Relaxed structures: P-4m2 AlInAs2(112) [zincblende (110)] on Pmc21 InGaN2(100) [wurtzite (11-20)]

2 cells of AlInAs2(112) on 3 of InGaN2(100), with [1-10] along [010]; the film is strained by −0.1% and −1.6% in the plane and +0.5% along its normal. The learned potential PET-MAD placed the film on the substrate, for up to three pairs of terminations. DFT then relaxed up to 6 Å on each side of the interface, with the rest of the substrate held and the rest of the film rigid, and the same atoms of each slab alone.

The strained slab of P-4m2 AlInAs2(112) [zincblende (110)] alone (22 Al, 44 As and 22 In atoms), relaxed in r2SCAN+rVV10:
88
Lattice="0 5.8485 0 -16.349 0 0 0 0 34.56" pbc="T T F"
As -11.819 1.936 6.5
As -3.644 1.936 6.5
As -16.123 1.713 6.688
As -7.948 1.713 6.689
Al -9.851 3.045 7.347
Al -1.677 3.045 7.346
In -14.005 3.079 7.269
In -5.83 3.079 7.27
In -11.931 0.599 8.79
In -3.756 0.599 8.79
Al -16.018 0.573 8.867
Al -7.844 0.573 8.867
As -9.8 4.938 8.861
As -1.626 4.938 8.861
As -14.059 4.951 9.056
As -5.884 4.951 9.056
As -15.943 2 10.908
As -7.768 2 10.908
Al -13.974 3.472 11.039
In -9.914 3.48 11.045
Al -5.8 3.472 11.039
In -1.74 3.48 11.045
As -12.032 1.966 11.067
As -3.857 1.966 11.067
As -13.908 4.932 13.009
As -5.734 4.932 13.009
In -16.035 0.579 13.105
Al -11.954 0.563 13.099
In -7.86 0.579 13.105
Al -3.779 0.563 13.099
As -9.994 4.94 13.194
As -1.82 4.94 13.194
As -11.88 2.008 15.098
As -3.705 2.008 15.098
In -14.006 3.503 15.194
Al -9.925 3.488 15.188
In -5.832 3.503 15.194
Al -1.751 3.488 15.188
As -16.14 2.016 15.283
As -7.966 2.016 15.283
As -9.852 4.932 17.188
As -1.677 4.932 17.188
Al -16.072 0.563 17.277
In -11.978 0.579 17.283
Al -7.897 0.563 17.277
In -3.803 0.579 17.283
As -14.112 4.94 17.372
As -5.937 4.94 17.372
As -15.998 2.008 19.276
As -7.823 2.008 19.276
Al -14.043 3.488 19.366
In -9.949 3.503 19.372
Al -5.869 3.488 19.366
In -1.775 3.503 19.372
As -12.083 2.016 19.461
As -3.909 2.016 19.461
As -13.969 4.932 21.366
As -5.795 4.932 21.366
In -16.095 0.579 21.461
Al -12.015 0.563 21.456
In -7.921 0.579 21.461
Al -3.84 0.563 21.456
As -10.055 4.94 21.55
As -1.88 4.94 21.55
As -11.934 1.966 23.482
As -3.759 1.966 23.482
In -14.053 3.478 23.519
Al -9.989 3.472 23.517
In -5.878 3.478 23.519
Al -1.815 3.472 23.517
As -16.197 1.999 23.655
As -8.023 1.999 23.655
As -9.912 4.955 25.496
As -1.737 4.955 25.496
Al -16.12 0.567 25.696
Al -7.945 0.567 25.696
As -14.172 4.931 25.705
As -5.998 4.931 25.705
In -12.049 0.597 25.759
In -3.875 0.597 25.759
Al -14.12 3.05 27.236
Al -5.945 3.05 27.236
In -9.973 3.08 27.267
In -1.799 3.08 27.267
As -16.031 1.719 27.865
As -7.856 1.719 27.865
As -12.15 1.928 28.054
As -3.976 1.928 28.054

The interface (22 Al, 44 As, 42 Ga, 64 In and 84 N atoms), relaxed in r2SCAN+rVV10:
256
Lattice="0 5.8485 0 -16.349 0 0 0 0 60.48" pbc="T T F"
N -11.459 1.085 7.918
N -6.009 1.085 7.918
N -0.559 1.085 7.918
N -14.184 4.765 7.919
N -8.734 4.765 7.919
N -3.285 4.765 7.919
In -13.51 0.889 8.027
In -8.06 0.889 8.027
In -2.61 0.889 8.027
In -16.236 4.96 8.024
In -10.787 4.96 8.024
In -5.337 4.96 8.024
Ga -16.347 1.978 9.536
Ga -10.898 1.978 9.536
Ga -5.448 1.978 9.536
N -14.403 2.096 9.528
N -8.953 2.096 9.528
N -3.503 2.096 9.528
N -11.678 3.754 9.526
N -6.228 3.754 9.526
N -0.779 3.754 9.526
Ga -13.622 3.872 9.535
Ga -8.172 3.872 9.535
Ga -2.723 3.872 9.535
In -13.62 1.014 11.235
In -8.17 1.014 11.235
In -2.72 1.014 11.235
N -11.445 1.08 11.234
N -5.995 1.08 11.234
N -0.546 1.08 11.234
In -16.345 4.834 11.235
N -14.171 4.769 11.235
In -10.895 4.834 11.235
N -8.721 4.769 11.235
In -5.446 4.834 11.235
N -3.271 4.769 11.235
Ga -16.341 1.987 12.895
Ga -10.892 1.987 12.895
Ga -5.442 1.987 12.895
N -14.398 2.085 12.895
N -8.948 2.085 12.895
N -3.499 2.085 12.895
N -11.673 3.763 12.895
N -6.223 3.763 12.895
N -0.774 3.763 12.895
Ga -13.617 3.862 12.895
Ga -8.167 3.862 12.895
Ga -2.717 3.862 12.895
In -13.623 1.012 14.566
In -8.173 1.012 14.566
In -2.724 1.012 14.566
N -11.453 1.078 14.566
N -6.003 1.078 14.566
N -0.553 1.078 14.566
N -14.177 4.771 14.566
In -10.898 4.837 14.566
N -8.728 4.771 14.566
In -5.449 4.837 14.566
N -3.278 4.771 14.566
In 0.001 4.837 14.566
Ga -16.341 1.987 16.236
Ga -10.892 1.987 16.236
Ga -5.442 1.987 16.236
N -14.398 2.085 16.236
N -8.948 2.085 16.236
N -3.499 2.085 16.236
N -11.673 3.763 16.236
N -6.223 3.763 16.236
N -0.774 3.763 16.236
Ga -13.617 3.862 16.236
Ga -8.167 3.862 16.236
Ga -2.717 3.862 16.236
In -13.623 1.012 17.907
In -8.173 1.012 17.907
In -2.724 1.012 17.907
N -11.453 1.078 17.907
N -6.003 1.078 17.907
N -0.553 1.078 17.907
N -14.177 4.771 17.907
In -10.898 4.837 17.907
N -8.728 4.771 17.907
In -5.449 4.837 17.907
N -3.278 4.771 17.907
In 0.001 4.837 17.907
Ga -16.341 1.987 19.578
Ga -10.892 1.987 19.578
Ga -5.442 1.987 19.578
N -14.398 2.085 19.578
N -8.948 2.085 19.578
N -3.499 2.085 19.578
N -11.673 3.763 19.578
N -6.223 3.763 19.578
N -0.774 3.763 19.578
Ga -13.617 3.862 19.578
Ga -8.167 3.862 19.578
Ga -2.717 3.862 19.578
In -13.623 1.012 21.248
In -8.173 1.012 21.248
In -2.724 1.012 21.248
N -11.453 1.078 21.248
N -6.003 1.078 21.248
N -0.553 1.078 21.248
N -14.177 4.771 21.248
In -10.898 4.837 21.248
N -8.728 4.771 21.248
In -5.449 4.837 21.248
N -3.278 4.771 21.248
In 0.001 4.837 21.248
Ga -16.341 1.987 22.919
Ga -10.892 1.987 22.919
Ga -5.442 1.987 22.919
N -14.398 2.085 22.919
N -8.948 2.085 22.919
N -3.499 2.085 22.919
N -11.673 3.763 22.919
N -6.223 3.763 22.919
N -0.774 3.763 22.919
Ga -13.617 3.862 22.919
Ga -8.167 3.862 22.919
Ga -2.717 3.862 22.919
In -13.623 1.012 24.589
In -8.173 1.012 24.589
In -2.724 1.012 24.589
N -11.453 1.078 24.589
N -6.003 1.078 24.589
N -0.553 1.078 24.589
N -14.177 4.771 24.589
In -10.898 4.837 24.589
N -8.728 4.771 24.589
In -5.449 4.837 24.589
N -3.278 4.771 24.589
In 0.001 4.837 24.589
Ga -16.321 2.029 26.212
Ga -10.903 1.969 26.231
Ga -5.446 2.027 26.211
N -3.508 2.105 26.243
N -11.673 3.74 26.226
Ga -8.176 3.835 26.245
Ga -2.717 3.873 26.227
N -14.382 2.038 26.347
N -8.943 2.057 26.292
Ga -13.606 3.838 26.264
N -6.23 3.793 26.284
N -0.76 3.809 26.319
N -11.401 0.978 27.821
N -3.328 4.793 27.825
In -2.797 1.033 27.93
N -6.032 1.167 27.91
N -0.635 1.182 27.9
N -8.7 4.686 27.939
In -5.481 4.92 27.933
In -8.211 0.944 27.954
N -14.206 4.713 27.967
In -10.896 4.75 27.966
In 0.001 4.967 27.97
In -13.556 0.954 28.053
Ga -0.041 2.287 29.317
Ga -5.403 2.174 29.432
N -11.676 3.53 29.437
Ga -10.861 1.866 29.546
Ga -13.525 3.704 29.564
Ga -8.239 3.771 29.611
Ga -2.893 3.965 29.591
N -3.527 2.101 29.659
N -0.881 3.949 29.74
N -14.587 1.95 29.795
N -8.729 1.904 29.795
N -6.233 3.937 29.772
In -3.233 0.404 31.132
As -5.885 5.323 31.168
Al -14.967 0.922 31.325
Al -8.053 0.941 31.264
As -0.686 5.159 31.311
In -11.441 0.294 31.412
As -9.275 4.767 31.585
As -13.626 4.895 31.656
As -7.373 2.062 33.34
As -3.168 2.074 33.286
Al -1.16 3.598 33.314
In -5.316 3.667 33.286
As -15.622 2.05 33.382
As -11.255 1.911 33.558
Al -9.351 3.45 33.587
In -13.387 3.358 33.695
Al -3.231 0.698 35.42
As -1.327 4.967 35.376
In -15.529 0.56 35.533
In -7.264 0.595 35.508
As -9.416 4.988 35.479
Al -11.375 0.581 35.562
As -5.133 4.971 35.566
As -13.354 4.995 35.688
As -11.483 2.04 37.512
As -3.308 2.04 37.512
Al -13.437 3.52 37.602
In -9.357 3.535 37.607
Al -5.263 3.52 37.602
In -1.182 3.535 37.607
As -15.397 2.048 37.697
As -7.223 2.048 37.697
As -13.511 4.964 39.601
As -5.337 4.964 39.601
Al -15.466 0.595 39.691
In -11.385 0.611 39.696
Al -7.291 0.595 39.691
In -3.211 0.611 39.696
As -9.251 4.972 39.786
As -1.077 4.972 39.786
As -15.54 2.04 41.69
As -7.365 2.04 41.69
In -13.414 3.535 41.785
Al -9.32 3.52 41.78
In -5.239 3.535 41.785
Al -1.145 3.52 41.78
As -11.28 2.048 41.875
As -3.105 2.048 41.875
As -9.394 4.964 43.779
As -1.219 4.964 43.779
In -15.442 0.611 43.874
Al -11.348 0.595 43.869
In -7.268 0.611 43.874
Al -3.174 0.595 43.869
As -13.308 4.972 43.964
As -5.133 4.972 43.964
As -11.422 2.04 45.868
As -3.248 2.04 45.868
Al -13.377 3.52 45.958
In -9.296 3.535 45.963
Al -5.202 3.52 45.958
In -1.121 3.535 45.963
As -15.336 2.048 46.053
As -7.162 2.048 46.053
Al -15.402 0.58 48.019
In -11.338 0.586 48.022
Al -7.228 0.58 48.019
In -3.164 0.586 48.022
As -13.458 4.922 47.984
As -5.283 4.922 47.984
As -9.194 4.955 48.158
As -1.02 4.955 48.158
As -15.48 2.063 49.998
As -7.305 2.063 49.998
As -11.219 2.038 50.208
As -3.045 2.038 50.208
Al -9.271 3.523 50.199
Al -1.097 3.523 50.199
In -13.342 3.553 50.261
In -5.168 3.553 50.261
Al -11.272 0.157 51.738
Al -3.097 0.157 51.738
In -15.418 0.187 51.77
In -7.244 0.187 51.77
As -9.361 4.675 52.367
As -1.186 4.675 52.367
As -13.241 4.884 52.557
As -5.066 4.884 52.557
